Relaxed surfaces of RuSi (Pm-3m)

Miller indices refer to the conventional cell with roughly a = 2.9 Å. A slab's termination, or an adsorbate's site, needn't be the most stable one. Unless it was free, the lattice is the bulk crystal's, which may come from another functional.

A (110) slab (8 Ru and 8 Si atoms), relaxed in r2SCAN:
16
Lattice="2.9134 0 0 0 4.1201 0 0 0 28.8405" pbc="T T F"
Si 1.457 2.06 7.165
Ru 0 0 7.307
Si 1.457 0 9.227
Ru 0 2.06 9.333
Si 1.457 2.06 11.327
Ru 0 0 11.352
Si 1.457 0 13.383
Ru 0 2.06 13.4
Ru 0 0 15.441
Si 1.457 2.06 15.458
Si 1.457 0 17.513
Ru 0 2.06 17.488
Ru 0 0 19.508
Si 1.457 2.06 19.614
Ru 0 2.06 21.534
Si 1.457 0 21.675

A (100) slab (10 Ru and 10 Si atoms), relaxed in r2SCAN:
20
Lattice="4.1201 0 0 0 4.1201 0 0 0 28.9869" pbc="T T F"
Si 2.06 0 7.539
Ru 0 0 8.732
Ru 2.06 2.06 8.732
Si 0 2.06 9.949
Si 2.06 0 10.162
Ru 0 0 11.609
Ru 2.06 2.06 11.609
Si 2.06 0 13.047
Si 0 2.06 13.003
Ru 0 0 14.493
Ru 2.06 2.06 14.493
Si 0 2.06 15.94
Si 2.06 0 15.984
Ru 0 0 17.378
Ru 2.06 2.06 17.378
Si 0 2.06 18.825
Si 2.06 0 19.038
Ru 0 0 20.255
Ru 2.06 2.06 20.255
Si 0 2.06 21.448

A (211) slab (26 Ru and 26 Si atoms), relaxed in r2SCAN:
52
Lattice="5.0461 0 0 0 8.2403 0 0 0 29.8819" pbc="T T F"
Si 2.57 8.237 7.321
Ru 0.091 8.236 7.409
Si 0.808 2.036 8.428
Si 0.806 6.199 8.435
Ru 3.329 2.004 8.508
Ru 3.329 6.232 8.515
Si 4.36 4.116 8.755
Si 4.184 -0.001 9.609
Ru 1.586 4.118 9.566
Ru 1.668 0.001 9.732
Ru 5.022 2.044 10.85
Si 2.51 2.099 10.76
Si 2.509 6.141 10.767
Ru 5.028 6.197 10.854
Si 0.8 4.12 11.872
Ru 3.31 4.124 12.047
Si 0.794 8.239 11.984
Ru 3.347 8.237 12.028
Ru 1.658 2.053 13.175
Si 4.182 2.062 13.158
Ru 1.657 6.187 13.188
Si 4.179 6.178 13.174
Ru 0.003 4.123 14.345
Si 2.512 4.122 14.326
Si 2.508 8.238 14.35
Ru 5.041 8.238 14.368
Si 0.857 2.062 15.532
Ru 3.37 2.063 15.514
Ru 3.361 6.177 15.537
Si 0.852 6.179 15.555
Ru 1.706 0.007 16.707
Ru 1.707 4.113 16.694
Si 4.232 4.122 16.708
Si 4.228 8.238 16.723
Ru 0.054 6.177 17.835
Ru 0.017 2.064 17.854
Si 2.57 2.061 17.897
Si 2.564 6.181 18.01
Ru 3.388 0.016 19.032
Ru 3.382 4.104 19.028
Si 0.855 4.159 19.115
Si 0.854 8.201 19.122
Ru 1.696 2.059 20.15
Si 4.227 2.061 20.273
Ru 1.778 6.182 20.316
Si 4.05 6.184 21.127
Ru 0.035 0.056 21.374
Ru 0.035 4.069 21.367
Si 2.558 4.101 21.447
Si 2.556 0.024 21.454
Ru 3.273 2.064 22.473
Si 0.794 2.063 22.561

A (210) slab (24 Ru and 24 Si atoms), relaxed in r2SCAN:
48
Lattice="5.8268 0 0 0 6.5145 0 0 0 30.0548" pbc="T T F"
Si 1.457 6.084 7.437
Ru 2.93 1.349 8.034
Ru 5.81 1.349 8.034
Si 1.457 3.161 8.498
Si 4.37 3.281 8.481
Ru 0.014 5.1 9.158
Ru 2.9 5.1 9.158
Si 4.37 0.554 9.741
Si 1.457 0.668 9.809
Ru 2.917 2.593 10.572
Ru 5.823 2.593 10.572
Si 1.457 4.531 11.038
Si 4.37 4.522 11.113
Ru 0 6.479 11.756
Ru 2.914 6.479 11.756
Si 1.457 1.944 12.425
Si 4.37 1.929 12.417
Ru 0.001 3.917 13.119
Ru 2.913 3.917 13.119
Si 1.457 5.849 13.712
Si 4.37 5.853 13.718
Ru 0 1.284 14.355
Ru 2.914 1.284 14.355
Si 1.457 3.257 15.035
Si 4.37 3.257 15.02
Ru 0 5.23 15.7
Ru 2.913 5.23 15.7
Si 1.457 0.662 16.337
Si 4.37 0.665 16.343
Ru 2.914 2.597 16.936
Ru 5.826 2.597 16.936
Si 1.457 4.586 17.638
Si 4.37 4.57 17.63
Ru 0 0.035 18.299
Ru 2.913 0.035 18.299
Si 1.457 1.993 18.942
Si 4.37 1.984 19.017
Ru 0.003 3.921 19.482
Ru 2.91 3.921 19.482
Si 4.37 5.846 20.246
Si 1.457 5.961 20.314
Ru 2.927 1.415 20.896
Ru 5.813 1.415 20.896
Si 1.457 3.233 21.574
Si 4.37 3.353 21.557
Ru 0.016 5.165 22.021
Ru 2.897 5.165 22.021
Si 4.37 0.43 22.618
